Relaxed surfaces of BaIr2P2 (C2/c)

Miller indices refer to the conventional cell with roughly a = 10.6 Å, b = 6.8 Å, c = 7.6 Å, beta = 132.4°. A slab's termination, or an adsorbate's site, needn't be the most stable one. Unless it was free, the lattice is the bulk crystal's, which may come from another functional.

A (110) slab (6 Ba, 12 Ir and 12 P atoms), relaxed in r2SCAN:
30
Lattice="6.2736 0 0 2.0013 6.2221 0 0 0 30.022" pbc="T T F"
Ba 6.157 2.64 7.947
P 3.128 1.585 8.271
Ir 6.118 5.86 8.918
P 1.952 5.395 9.54
Ir 1.71 0.618 9.939
Ir 2.814 3.209 9.861
P 4.614 4.65 10.136
Ir 6.697 4.214 11.045
P 1.54 2.213 11.551
Ba 4.779 1.274 11.868
Ba 3.466 4.951 13.048
P 6.704 4.054 13.336
Ir 1.578 2.013 13.86
P 3.642 1.673 14.807
Ir 6.487 5.672 14.95
Ir 5.465 3.075 15.072
P 6.309 0.852 15.215
Ir 2.1 0.512 16.162
P 5.248 4.693 16.686
Ba 2.213 3.796 16.974
Ba 5.172 1.251 18.154
P 2.137 0.312 18.471
Ir 5.255 4.533 18.977
P 7.338 4.097 19.886
Ir 1.967 1.907 20.083
Ir 2.864 5.538 20.161
P 3.727 3.352 20.482
Ir 5.834 2.887 21.104
P 0.549 0.94 21.751
Ba 5.795 6.107 22.075

A (10-1) slab (6 Ba, 12 Ir and 12 P atoms), relaxed in r2SCAN:
30
Lattice="6.7926 0 0 0 7.8134 0 0 0 27.1032" pbc="T T F"
Ba 6.067 0.33 8.104
P 2.327 1.562 9.108
P 1.004 5.448 9.088
Ir 0.775 3.129 9.259
Ir 2.499 7.088 9.266
Ir 4.093 1.15 10.534
P 5.746 2.771 10.545
Ir 6.019 5.086 10.496
P 4.329 6.636 10.556
Ba 2.639 4.181 11.609
Ba 0.743 0.321 11.736
P 4.385 1.814 12.789
Ir 6.07 3.389 12.834
P 5.808 5.711 12.778
Ir 4.11 7.292 12.835
Ir 2.682 1.382 14.269
P 0.985 2.963 14.325
Ir 0.723 5.285 14.269
P 2.408 6.86 14.315
Ba 6.05 0.54 15.368
Ba 4.153 4.492 15.494
P 2.464 2.038 16.547
Ir 0.774 3.588 16.607
P 1.046 5.903 16.558
Ir 2.699 7.523 16.569
Ir 4.293 1.585 17.837
Ir 6.017 5.545 17.844
P 5.788 3.226 18.015
P 4.465 7.112 17.995
Ba 0.725 0.531 18.999

A (31-3) slab (10 Ba, 20 Ir and 20 P atoms), relaxed in r2SCAN:
50
Lattice="7.8134 0 0 -3.6916 10.8632 0 0 0 26.0814" pbc="T T F"
P 1.496 1.769 7.988
Ir 7.028 1.924 8.08
Ba 4.28 9.395 8.109
P 2.788 5.633 8.222
P -1.153 4.08 8.419
P 5.338 0.533 8.491
Ba 0.201 7.531 8.588
Ir 3.021 0.353 8.709
Ir 1.131 3.954 8.68
Ir 5.041 5.541 8.717
Ba 4.021 2.955 10.257
Ir 3.172 6.771 10.329
Ir 1.209 10.334 10.499
P 5.549 6.582 10.603
P -1.132 10.181 10.648
Ir -0.712 4.914 10.701
P 1.609 5.144 10.656
Ba 0.096 1.309 11.037
P 2.791 8.866 11.182
Ir -2.714 8.634 11.266
Ir 1.136 4.077 12.627
P 5.513 0.082 12.739
Ir 3.179 0.378 12.661
P -1.201 3.823 12.74
Ba 0.347 7.614 12.674
P 2.731 2.532 13.342
P -2.06 9.653 13.342
Ir 5.064 2.235 13.421
Ba 4.205 5.862 13.407
Ir 3.416 9.4 13.454
Ir -0.547 4.842 14.815
P 1.761 4.611 14.9
Ba 0.334 1.305 15.044
P 5.684 3.295 15.433
P 2.943 8.333 15.425
Ir -2.549 8.563 15.381
P -0.997 6.895 15.478
Ir 3.343 3.143 15.583
Ir 1.38 6.706 15.752
Ba 0.531 10.522 15.825
Ir 5.222 2.26 17.373
Ir -0.488 7.936 17.365
Ir 3.421 9.523 17.401
Ba 4.351 5.946 17.493
P 2.906 2.08 17.59
P -2.109 9.396 17.662
P 1.764 7.844 17.86
Ir 1.216 0.69 18.001
Ba 0.272 4.082 17.973
P 6.747 0.845 18.094

A (11-1) slab (6 Ba, 12 Ir and 12 P atoms), relaxed in r2SCAN:
30
Lattice="6.2736 0 0 -1.676 6.3175 0 0 0 29.5421" pbc="T T F"
Ba 4.819 1.107 7.935
P 1.57 2.018 8.444
Ir 2.814 3.941 8.6
P 4.731 4.641 9.374
Ir 1.589 0.095 9.7
Ir 0.413 3.618 9.755
P 1.91 5.428 10.05
P 0.397 1.673 10.985
Ir 3.782 6.009 11.237
Ba 3.5 2.477 11.561
Ba 0.521 4.866 12.957
Ir 0.214 1.308 13.252
P 3.568 5.626 13.485
P 2.038 1.9 14.549
Ir 3.58 3.676 14.734
Ir 4.099 0.931 14.808
P -0.631 2.706 14.993
P 2.435 5.298 16.057
Ir 1.192 3.299 16.29
Ba -0.791 6.058 16.585
Ba 4.18 2.13 17.981
Ir 2.222 4.915 18.305
P 1.01 2.933 18.557
P 4.093 5.497 19.492
Ir 0.993 0.989 19.787
Ir -0.183 4.511 19.842
P 1.273 6.283 20.168
Ir 4.866 0.665 20.942
P -0.164 2.589 21.098
Ba 2.861 3.5 21.607
